Relaxed structures from a DFT study of one Au atom on free-standing monolayer 1H-WSe2 with a vacancy of one W and three of its Se neighbours (cut from the upper face)

They can include metastable forms and reference structures, such as a clean host or a free molecule. Learned potentials proposed many of the starting structures, and made any amorphous part.

A slab (AuSe51W26, net moment 1 μB), relaxed in r2SCAN+rVV10:
78
Lattice="14.8463 8.5715 0 -14.8463 8.5715 0 0 0 17" pbc="T T F"
Au 0.016 2.902 5.736
Se -1.686 4.778 7.758
Se 1.668 4.769 7.778
Se -0.014 7.628 7.848
Se 9.847 7.593 7.804
Se 11.554 10.459 7.801
Se -3.308 13.274 7.828
Se 0.014 1.774 7.894
Se -4.98 4.712 7.898
Se 4.926 4.713 7.886
Se -9.954 7.567 7.885
Se -6.631 7.573 7.909
Se -3.334 7.594 7.879
Se 3.296 7.601 7.886
Se 6.571 7.593 7.889
Se -11.609 10.381 7.877
Se -8.283 10.431 7.891
Se -4.98 10.433 7.886
Se -1.664 10.468 7.882
Se 1.641 10.467 7.891
Se 4.943 10.457 7.911
Se 8.24 10.455 7.911
Se -6.625 13.295 7.886
Se 3.276 13.335 7.898
Se 6.561 13.307 7.94
Se 0.044 13.354 7.851
Se -1.393 16.263 8.312
W -1.583 2.913 9.372
W 1.556 2.926 9.418
W 11.499 8.506 9.405
W -3.301 5.67 9.529
W -0.014 5.673 9.462
W 3.265 5.678 9.537
W 6.568 5.686 9.547
W -1.672 8.549 9.528
W 1.635 8.549 9.538
W 8.242 8.525 9.549
W -9.945 11.379 9.543
W -3.333 11.404 9.547
W -0.015 11.432 9.545
W 9.942 11.368 9.543
W -1.696 14.182 9.48
W -4.936 14.272 9.512
W -6.609 5.675 9.581
W -11.551 8.503 9.585
W -8.292 8.533 9.562
W -4.973 8.537 9.56
W 4.934 8.544 9.567
W -6.626 11.384 9.553
W 3.287 11.413 9.565
W 6.589 11.39 9.588
W 1.641 14.258 9.575
W 4.884 14.281 9.588
Se 1.155 16.458 10.478
Se -3.056 1.774 11.101
Se 3.11 1.897 11.165
Se -4.921 4.696 11.216
Se -1.603 4.679 11.15
Se 1.56 4.707 11.175
Se 4.912 4.715 11.206
Se -6.622 7.588 11.233
Se -3.302 7.571 11.202
Se -0.024 7.563 11.167
Se 3.267 7.576 11.213
Se 6.593 7.582 11.223
Se 9.958 7.594 11.175
Se -8.296 10.449 11.219
Se -4.972 10.446 11.222
Se 4.929 10.443 11.243
Se 8.289 10.429 11.22
Se -1.665 10.452 11.2
Se 1.616 10.451 11.21
Se -6.598 13.317 11.187
Se -3.32 13.335 11.203
Se 6.57 13.308 11.242
Se -0.067 13.384 11.211
Se -9.961 7.628 11.264
Se 3.223 13.323 11.251

A slab (AuSe51W26, net moment 1 μB), relaxed in r2SCAN+rVV10:
78
Lattice="14.8463 8.5715 0 -14.8463 8.5715 0 0 0 17" pbc="T T F"
Se 0.047 1.839 6.722
Se -1.667 4.803 6.732
Se 9.847 7.602 6.732
Se -1.578 16.17 6.717
Se 4.921 4.726 6.845
Se 1.675 4.791 6.755
Se 0.001 7.666 6.825
Se -1.638 10.507 6.845
Se 11.571 10.454 6.764
Se -6.645 13.298 6.825
Se -3.318 13.286 6.756
Se -4.961 4.74 6.872
Se -9.985 7.575 6.919
Se -6.632 7.596 6.899
Se -3.319 7.622 6.853
Se 3.3 7.638 6.857
Se 6.58 7.624 6.853
Se -11.6 10.345 6.891
Se -8.291 10.435 6.868
Se -4.97 10.455 6.857
Se 1.658 10.523 6.868
Se 4.946 10.506 6.899
Se 8.255 10.487 6.872
Se 6.576 13.339 6.938
Se 0.081 13.434 6.892
Se 3.287 13.42 6.92
Au 0.347 16.93 8.167
W -1.532 2.913 8.323
W 11.552 8.429 8.323
W 1.522 2.919 8.369
W -0.001 5.704 8.436
W -4.947 14.28 8.436
W -1.774 14.356 8.37
W 4.906 2.833 8.518
W -3.273 5.684 8.496
W 3.269 5.699 8.498
W 6.573 5.702 8.5
W -4.958 8.563 8.535
W -1.659 8.589 8.5
W 1.647 8.596 8.514
W 4.945 8.572 8.535
W 8.281 8.552 8.496
W -6.628 11.408 8.515
W 9.964 11.383 8.499
W -3.307 11.451 8.498
W -0.007 11.466 8.518
W -6.583 5.696 8.569
W -11.594 8.467 8.631
W -8.29 8.554 8.563
W 6.615 11.413 8.569
W 3.287 11.462 8.563
W 4.921 14.294 8.617
W 1.71 14.368 8.632
Se 11.827 10.307 10.013
Se 3.114 1.935 10.133
Se -1.574 4.676 10.114
Se 1.567 4.713 10.132
Se 8.255 4.771 10.139
Se -0.011 7.597 10.139
Se 10.004 7.586 10.114
Se -3.304 13.419 10.133
Se -0.125 13.467 10.134
Se -4.881 4.702 10.187
Se 4.917 4.747 10.17
Se -6.595 7.617 10.218
Se -3.282 7.594 10.171
Se 3.277 7.601 10.178
Se 6.623 7.605 10.171
Se 8.328 10.437 10.187
Se -8.291 10.484 10.197
Se -4.951 10.493 10.178
Se -1.659 10.5 10.17
Se 1.615 10.498 10.198
Se 4.946 10.463 10.218
Se 6.62 13.313 10.248
Se -9.918 7.644 10.282
Se 3.261 13.327 10.283
Se 1.509 16.265 10.252

A slab (AuSe51W26, net moment 1 μB), relaxed in r2SCAN+rVV10:
78
Lattice="14.8463 8.5715 0 -14.8463 8.5715 0 0 0 17" pbc="T T F"
Se -3.29 1.9 6.761
Se -1.662 4.812 6.783
Se 1.694 4.826 6.808
Se 9.848 7.605 6.783
Se -3.333 13.263 6.807
Se -4.958 4.748 6.894
Se 8.218 4.744 6.88
Se -8.262 4.769 6.922
Se 4.941 4.764 6.894
Se -9.934 7.611 6.899
Se -6.617 7.606 6.91
Se -3.318 7.626 6.887
Se 6.582 7.631 6.888
Se 0 7.653 6.88
Se 3.307 7.653 6.9
Au -13.539 7.817 6.894
Se -11.549 10.452 6.864
Se -8.269 10.467 6.898
Se -4.975 10.452 6.899
Se -1.656 10.482 6.893
Se 1.647 10.498 6.898
Se 4.951 10.498 6.911
Se 8.255 10.49 6.894
Se 0.021 13.347 6.863
Se 3.288 13.368 6.898
Se 0.099 1.738 7.086
Se -1.456 16.189 7.085
W -1.606 2.905 8.356
W 1.646 2.974 8.44
W 11.528 8.51 8.356
W -1.754 14.23 8.439
W -4.88 2.817 8.52
W -3.282 5.703 8.534
W 0.007 5.701 8.498
W 6.587 5.725 8.549
W -1.665 8.575 8.549
W 8.266 8.562 8.534
W -4.934 14.286 8.498
W 4.922 2.858 8.555
W -9.933 5.734 8.574
W -6.594 5.704 8.575
W 3.288 5.737 8.556
W -11.575 8.577 8.558
W -8.273 8.567 8.569
W -4.962 8.558 8.571
W 1.649 8.594 8.56
W 4.954 8.589 8.571
W -6.618 11.418 8.559
W -3.325 11.426 8.554
W 6.609 11.43 8.575
W -0.014 11.451 8.554
W 3.291 11.452 8.569
W 1.631 14.307 8.557
Se -13.435 7.757 9.997
Se -3.045 1.758 10.086
Se -1.603 4.68 10.144
Se 9.992 7.619 10.144
Se 3.17 1.934 10.186
Se -4.904 4.712 10.204
Se -8.257 4.767 10.236
Se 1.605 4.763 10.202
Se 4.938 4.767 10.217
Se 8.261 4.781 10.191
Se -6.612 7.609 10.239
Se -3.295 7.593 10.219
Se -0.011 7.598 10.191
Se 3.294 7.634 10.23
Se 6.623 7.628 10.22
Se -9.952 7.651 10.237
Se -8.28 10.481 10.228
Se -4.965 10.473 10.229
Se -1.66 10.483 10.216
Se 1.628 10.502 10.228
Se 4.95 10.493 10.239
Se 8.313 10.462 10.204
Se -3.322 13.371 10.201
Se -0.09 13.431 10.185
Se 3.243 13.364 10.237

A slab (AuSe51W26, net moment 1 μB), relaxed in r2SCAN+rVV10:
78
Lattice="14.8463 8.5715 0 -14.8463 8.5715 0 0 0 17" pbc="T T F"
Se -3.278 1.912 6.765
Se 1.679 4.743 6.811
Se -1.652 4.788 6.771
Se -3.304 7.637 6.843
Se 0.011 7.635 6.836
Se 3.307 7.623 6.846
Se 6.586 7.619 6.841
Se 9.845 7.604 6.756
Se -1.632 10.506 6.839
Se 1.664 10.504 6.849
Se -6.614 13.319 6.842
Se -3.303 13.306 6.8
Se -1.66 16.146 6.802
Se 4.936 4.741 6.859
Se -8.256 4.783 6.896
Se -4.949 4.767 6.858
Se -9.946 7.61 6.887
Se -6.611 7.619 6.873
Se -11.582 10.385 6.862
Se -8.269 10.467 6.871
Se -4.957 10.472 6.854
Se 4.963 10.493 6.862
Se 8.263 10.498 6.851
Se 0.085 13.426 6.857
Se 3.318 13.386 6.863
Se 0.046 1.526 7.339
W -1.598 2.919 8.388
W 11.497 8.555 8.368
W -1.685 14.291 8.434
W -4.888 2.844 8.493
W 4.921 2.844 8.532
W 1.656 2.902 8.475
W -6.583 5.719 8.541
W -3.276 5.721 8.503
W 0.008 5.693 8.476
W 3.289 5.718 8.519
W 6.592 5.716 8.508
W 9.91 5.726 8.474
W -8.262 8.566 8.541
W -4.947 8.575 8.525
W -1.645 8.59 8.497
W 1.662 8.585 8.505
W 4.952 8.575 8.517
W 8.259 8.565 8.49
W -6.603 11.424 8.521
W -3.297 11.439 8.507
W 3.313 11.45 8.522
W 6.617 11.43 8.534
W 0.013 11.465 8.506
W -9.919 5.734 8.566
W -11.542 8.551 8.594
W 1.734 14.296 8.592
Se 1.294 16.364 9.749
Au 13.498 7.897 9.976
Se -3.114 1.833 10.104
Se -1.608 4.724 10.144
Se 0.003 7.609 10.145
Se 9.948 7.626 10.127
Se -3.292 13.38 10.149
Se 3.205 1.925 10.205
Se -4.903 4.74 10.174
Se -8.232 4.762 10.207
Se 1.612 4.757 10.179
Se 4.944 4.764 10.182
Se 8.263 4.779 10.16
Se -6.589 7.625 10.203
Se -3.278 7.621 10.173
Se 3.297 7.626 10.181
Se 6.615 7.623 10.171
Se -9.917 7.652 10.242
Se -8.261 10.488 10.192
Se -4.941 10.488 10.184
Se -1.635 10.495 10.167
Se 1.644 10.491 10.172
Se 4.961 10.474 10.189
Se 8.305 10.467 10.166
Se 3.291 13.321 10.244
Se -0.038 13.404 10.162

A slab (AuSe51W26, net moment 1 μB), relaxed in r2SCAN+rVV10:
78
Lattice="14.8463 8.5715 0 -14.8463 8.5715 0 0 0 17" pbc="T T F"
Se -3.283 1.896 6.794
Se 3.297 1.921 6.798
Se -1.674 4.832 6.793
Se 1.672 4.847 6.794
Se -13.106 7.566 6.76
Se -9.833 7.601 6.815
Se 9.827 7.605 6.795
Se -3.359 13.273 6.796
Se -0.015 13.326 6.799
Se 3.345 13.287 6.816
Se -8.22 4.745 6.908
Se -4.942 4.742 6.908
Se 8.204 4.744 6.89
Se 4.934 4.766 6.896
Se -6.586 7.604 6.91
Se -3.313 7.635 6.904
Se 6.578 7.622 6.904
Se -0.007 7.667 6.889
Se 3.302 7.655 6.904
Se -8.272 10.476 6.893
Se -4.979 10.456 6.904
Se -1.661 10.487 6.896
Se 1.638 10.497 6.893
Se 4.968 10.472 6.911
Se 8.269 10.48 6.909
Se 0.035 1.719 7.132
Se -1.462 16.257 7.149
W -1.603 2.947 8.381
W 1.613 2.982 8.401
W 11.493 8.489 8.383
W -11.509 8.554 8.397
W -1.772 14.252 8.405
W 1.68 14.26 8.399
W -4.881 2.818 8.544
W 4.892 2.845 8.535
W -9.912 5.722 8.526
W -0.004 5.713 8.506
W 9.898 5.718 8.507
W -0.017 11.483 8.536
W -6.582 5.703 8.578
W -3.281 5.714 8.555
W 3.276 5.735 8.553
W 6.574 5.716 8.564
W -8.259 8.561 8.552
W -4.957 8.568 8.582
W -1.664 8.591 8.563
W 1.645 8.601 8.564
W 4.948 8.58 8.583
W 8.257 8.555 8.556
W -6.626 11.417 8.564
W -3.33 11.438 8.554
W 3.303 11.443 8.553
W 6.616 11.419 8.578
Au -13.443 7.762 10.027
Se -3.039 1.756 10.104
Se 3.094 1.844 10.121
Se -0.049 13.536 10.125
Se -4.907 4.718 10.222
Se -1.603 4.71 10.177
Se 1.599 4.745 10.189
Se 4.91 4.742 10.215
Se -8.263 4.77 10.222
Se 8.251 4.772 10.202
Se -9.966 7.629 10.173
Se -6.615 7.613 10.24
Se -3.293 7.611 10.237
Se -0.008 7.611 10.202
Se 3.282 7.629 10.235
Se 6.608 7.617 10.237
Se 9.966 7.605 10.178
Se -8.306 10.471 10.216
Se -4.967 10.485 10.236
Se -1.653 10.518 10.215
Se 1.625 10.527 10.216
Se 4.946 10.493 10.24
Se 8.307 10.461 10.223
Se -3.309 13.384 10.191
Se 3.256 13.387 10.173

A slab (AuSe51W26, net moment 1 μB), relaxed in r2SCAN+rVV10:
78
Lattice="14.8463 8.5715 0 -14.8463 8.5715 0 0 0 17" pbc="T T F"
Se 0.04 1.924 6.801
Se 4.938 4.72 6.839
Se -1.656 4.803 6.756
Se 1.679 4.767 6.8
Se -3.299 7.618 6.841
Se 0.012 7.628 6.843
Se 6.588 7.602 6.844
Se 9.881 7.596 6.772
Se -8.258 10.438 6.85
Se 11.558 10.442 6.764
Se -4.942 10.455 6.846
Se -6.6 13.304 6.836
Se -3.261 13.305 6.811
Se -4.953 4.726 6.851
Se -9.928 7.564 6.864
Se -6.599 7.586 6.862
Se 3.306 7.616 6.854
Se -11.578 10.344 6.857
Se -1.631 10.485 6.86
Se 1.654 10.487 6.872
Se 4.949 10.475 6.873
Se 8.25 10.462 6.859
Se 6.583 13.317 6.896
Se 0.068 13.397 6.862
Se 3.289 13.368 6.888
Se -1.293 16.327 7.336
W -1.653 2.896 8.367
W 1.634 2.872 8.434
W 11.526 8.484 8.387
W -6.584 5.685 8.534
W -3.281 5.696 8.49
W 0.003 5.685 8.474
W 3.297 5.695 8.508
W 6.591 5.69 8.498
W -8.253 8.537 8.522
W 8.261 8.535 8.503
W -4.944 8.555 8.517
W -1.648 8.564 8.508
W 1.658 8.565 8.521
W 4.953 8.556 8.526
W -9.917 11.387 8.506
W -6.598 11.399 8.506
W -3.301 11.423 8.52
W 0.004 11.447 8.532
W 3.304 11.431 8.541
W 6.609 11.401 8.542
W 9.947 11.371 8.493
W -1.679 14.245 8.475
W -4.919 14.278 8.476
W -11.508 8.482 8.592
W 1.677 14.279 8.594
W 4.928 14.282 8.566
Se -13.519 7.827 9.749
Au -0.084 1.492 9.976
Se -1.624 4.702 10.126
Se 1.619 4.72 10.149
Se 9.959 7.59 10.143
Se 11.71 10.34 10.104
Se -6.582 13.324 10.145
Se 3.225 1.89 10.162
Se -4.906 4.705 10.166
Se 4.946 4.727 10.167
Se -9.885 7.621 10.244
Se -6.584 7.597 10.189
Se -3.287 7.59 10.171
Se -0.001 7.585 10.16
Se 3.3 7.593 10.184
Se 6.614 7.588 10.174
Se 8.297 10.435 10.174
Se -8.258 10.462 10.172
Se -4.949 10.463 10.181
Se -1.647 10.467 10.182
Se 1.639 10.469 10.193
Se 4.955 10.453 10.204
Se 3.267 13.322 10.242
Se 6.613 13.308 10.207
Se -3.307 13.356 10.179
Se -0.058 13.392 10.205
